Relaxed crystal structures

SiSe2 (P21/c), relaxed in r2SCAN+rVV10:
{"group": "P2_1/c", "cell": {"a": 6.302, "b": 16.984, "c": 6.173, "beta": 100.23}, "sites": [["Si", "4e", 0.1231, 0.0644, 0.1221], ["Si", "4e", 0.3649, 0.1951, 0.3578], ["Se", "4e", 0.0084, 0.0488, 0.7524], ["Se", "4e", -0.0024, 0.6809, 0.2584], ["Se", "4e", 0.4929, 0.1918, 0.7288], ["Se", "4e", 0.4856, 0.0778, 0.2434]]}

SiSeS (P21/c), relaxed in r2SCAN+rVV10:
{"group": "P2_1/c", "cell": {"a": 6.657, "b": 7.685, "c": 6.173, "beta": 108.12}, "sites": [["Si", "4e", 0.1267, 0.1316, 0.1242], ["Se", "4e", 0.2684, 0.129, 0.5122], ["S", "4e", 0.2099, 0.6148, 0.5143]]}

SiTeS (P21/c), relaxed in r2SCAN+rVV10:
{"group": "P2_1/c", "cell": {"a": 7.453, "b": 7.688, "c": 6.668, "beta": 113.81}, "sites": [["Si", "4e", 0.1302, 0.1245, 0.1346], ["Te", "4e", 0.2853, 0.1142, 0.5475], ["S", "4e", 0.1845, 0.6217, 0.5176]]}

AlSiTe3 (P-31m), relaxed in r2SCAN+rVV10:
{"group": "P-31m", "cell": {"a": 6.863, "c": 7.15}, "sites": [["Al", "2c", "1/3", "2/3", 0], ["Si", "2e", 0, 0, 0.1595], ["Te", "6k", 0.3541, 0, 0.2475]]}

SiTe2 (P21/c), relaxed in r2SCAN+rVV10:
{"group": "P2_1/c", "cell": {"a": 6.696, "b": 9.222, "c": 6.616, "beta": 98.35}, "sites": [["Si", "4e", 0.1219, 0.1346, 0.1179], ["Te", "4e", 0.2538, 0.132, 0.4942], ["Te", "4e", 0.2521, 0.6063, 0.5049]]}
